Relaxed point defects in LiInO2 (Fd-3m)

Each is one defect in a periodic cell, named by the atoms that it adds and removes. Nearby atoms may have rearranged, and its site needn't be the most stable one. Unless it was free, the lattice is the bulk crystal's, which may come from another functional.

One interstitial H atom (HIn24Li24O48, charge +1), loosely relaxed in r2SCAN+rVV10:
97
Lattice="8.8687 4.4343 -4.4343 4.4343 -8.8687 -4.4343 -4.4343 -4.4343 -8.8687" pbc="T T T"
In 6.621 -8.863 -15.525
O 6.599 -6.663 -15.535
Li 8.541 -6.439 -15.309
Li 2.669 -10.656 -13.783
O 6.673 -8.888 -13.32
O 2.183 -8.828 -13.265
O 8.91 -6.661 -13.278
O 4.4 -6.622 -13.322
Li 8.829 -4.472 -13.336
In 4.437 -4.432 -13.297
O 6.623 -4.391 -13.267
O 4.462 -2.254 -13.278
Li 4.578 -8.73 -13.207
Li 6.569 -6.679 -13.223
Li 0.161 -13.12 -13.113
H 1.812 -11.742 -11.672
O 2.243 -11.087 -11.082
O 4.377 -8.928 -11.072
O 0.036 -8.845 -11.1
In 2.213 -8.822 -11.104
O 2.186 -6.654 -11.114
In -0.008 -6.641 -11.077
O 6.673 -6.618 -11.058
In 8.863 -6.643 -11.078
O -0.031 -4.452 -11.065
O 8.824 -4.472 -11.054
Li 2.242 -4.433 -11.096
O 4.452 -4.4 -11.11
In 6.641 -4.429 -11.081
O 6.6 -2.271 -11.103
O 2.238 -2.194 -11.067
In 4.428 -2.191 -11.1
O 4.346 -0.01 -11.056
Li 4.403 -6.571 -11.05
Li 11.246 -4.57 -10.894
Li 7.218 -0.561 -10.553
O 2.254 -8.957 -8.971
Li 2.306 -6.551 -8.954
In 4.431 -8.868 -8.879
O 4.442 -6.683 -8.852
In -2.218 -6.632 -8.851
O -0.022 -6.619 -8.894
In 6.635 -6.649 -8.876
O 8.821 -6.62 -8.897
O -2.186 -4.466 -8.921
O 6.648 -4.458 -8.887
In -0.016 -4.421 -8.867
Li 4.401 -4.447 -8.902
In 8.842 -4.42 -8.859
In 2.232 -2.214 -8.882
O 4.41 -2.174 -8.909
In 11.049 -2.213 -8.869
In 4.431 0.016 -8.892
O 2.187 -4.4 -8.843
O 11.024 -4.408 -8.846
O 0.054 -2.236 -8.824
O 8.881 -2.24 -8.818
O 6.619 0.046 -8.811
In 6.655 2.209 -8.816
Li 6.513 -2.363 -8.723
Li 0.298 -6.944 -6.905
Li 6.519 -4.317 -6.779
O 4.451 -8.856 -6.705
O 6.6 -6.682 -6.712
O 0.069 -4.37 -6.686
In 2.237 -4.439 -6.654
O 8.888 -4.391 -6.678
In 0.072 -2.213 -6.654
O 2.238 -2.24 -6.683
O 4.463 0.044 -6.693
In 4.422 -6.67 -6.639
O 2.247 -6.621 -6.63
O 4.414 -4.477 -6.614
Li 4.374 -2.16 -6.598
O 6.655 -2.192 -6.623
In 8.855 -2.215 -6.649
Li 2.274 0.002 -6.638
In 6.647 -0.001 -6.635
O 8.836 -0.019 -6.617
O 6.626 2.197 -6.645
Li 8.87 2.284 -6.54
O 4.349 -6.624 -4.458
O 2.24 -4.444 -4.455
O -0.053 -2.196 -4.497
O 6.682 -0.037 -4.465
Li 6.714 2.263 -4.457
In 4.427 -4.457 -4.424
O 4.46 -2.258 -4.395
Li 2.29 -2.181 -4.448
In 6.643 -2.21 -4.439
O 2.181 0.026 -4.411
Li 4.427 0.001 -4.435
Li 0.193 -4.281 -4.237
Li 4.623 2.067 -2.425
Li 2.154 -4.352 -2.217
O 2.246 -2.19 -2.181
In 2.208 0 -2.214

One interstitial H atom (HIn24Li24O48, charge -1), loosely relaxed in r2SCAN+rVV10:
97
Lattice="8.8687 4.4343 -4.4343 4.4343 -8.8687 -4.4343 -4.4343 -4.4343 -8.8687" pbc="T T T"
Li 8.85 -8.857 -17.72
In 6.628 -8.854 -15.52
O 6.596 -6.667 -15.547
Li 6.656 -4.468 -15.49
O 4.384 -6.602 -13.355
Li 2.279 -11.036 -13.271
O 6.671 -8.911 -13.34
O 2.154 -8.832 -13.299
O 8.876 -6.675 -13.283
In 11.052 -6.651 -13.308
Li 6.638 -6.616 -13.341
In 4.4 -4.427 -13.31
O 6.597 -4.41 -13.29
O 4.457 -2.239 -13.288
In 6.641 -2.223 -13.317
Li 4.404 -8.862 -13.249
Li 6.629 -8.77 -11.19
O 4.279 -8.749 -11.212
Li 0.001 -11.107 -11.111
O 2.302 -11.059 -11.059
In 2.196 -8.874 -11.084
O 0.021 -8.844 -11.114
O 2.154 -6.659 -11.125
Li 4.407 -6.71 -11.098
In -0.004 -6.639 -11.078
In 8.845 -6.647 -11.082
Li 2.192 -4.492 -11.065
O 8.815 -4.453 -11.083
O 4.452 -4.389 -11.132
In 6.628 -4.437 -11.102
O 6.623 -2.251 -11.139
O 2.243 -2.17 -11.094
In 4.439 -2.195 -11.119
Li 8.852 -2.238 -11.102
O 4.38 -0.006 -11.07
O 6.67 -6.616 -11.047
O -0.001 -4.453 -10.993
O 4.427 -2.192 -8.964
O 2.305 -8.899 -8.899
In 4.56 -8.943 -8.931
Li -0.002 -8.847 -8.851
Li 2.28 -6.688 -8.922
O -0.049 -6.638 -8.887
O 8.862 -6.559 -8.898
O -2.189 -4.47 -8.862
O 2.196 -4.484 -8.905
Li 4.415 -4.439 -8.893
O 6.678 -4.43 -8.918
In 8.874 -4.404 -8.894
In 2.226 -2.272 -8.943
Li 6.602 -2.209 -8.882
O 8.891 -2.236 -8.85
In 11.076 -2.206 -8.865
In 4.411 -0.007 -8.877
O 4.483 -6.723 -8.843
In 6.661 -6.579 -8.817
In 0.006 -4.434 -8.826
O 11.057 -4.385 -8.837
O 0.048 -2.247 -8.801
O 6.567 -0.001 -8.841
O 2.374 -2.429 -6.87
Li 2.256 -8.872 -6.715
O 4.489 -8.859 -6.705
In 4.44 -6.698 -6.656
In 2.242 -4.506 -6.702
Li -2.179 -4.375 -6.652
O 0.054 -4.384 -6.665
O 8.886 -4.39 -6.699
Li 4.379 -2.241 -6.679
In 8.835 -2.213 -6.661
O 4.427 0.04 -6.695
In 6.619 0.004 -6.659
O 6.568 2.187 -6.655
O 2.245 -6.662 -6.619
O 6.631 -6.618 -6.604
Li 8.853 -6.63 -6.649
O 4.433 -4.53 -6.637
Li 6.627 -4.458 -6.597
In 0.124 -2.159 -6.582
O 6.65 -2.183 -6.624
O 8.809 -0.042 -6.613
H 1.36 -1.129 -5.527
O 4.385 -6.637 -4.451
O 2.253 -4.463 -4.478
O 6.651 -0.031 -4.472
Li -0.048 -4.392 -4.438
In 4.431 -4.445 -4.45
O 4.441 -2.26 -4.395
In 6.629 -2.217 -4.437
Li 4.377 0.024 -4.413
Li 6.601 2.228 -4.445
O -0.174 -2.353 -4.303
Li 2.2 -2.346 -4.309
O 2.374 0.218 -4.224
Li -0.046 -2.217 -2.264
O 2.253 -2.177 -2.191
In 2.242 0.048 -2.149
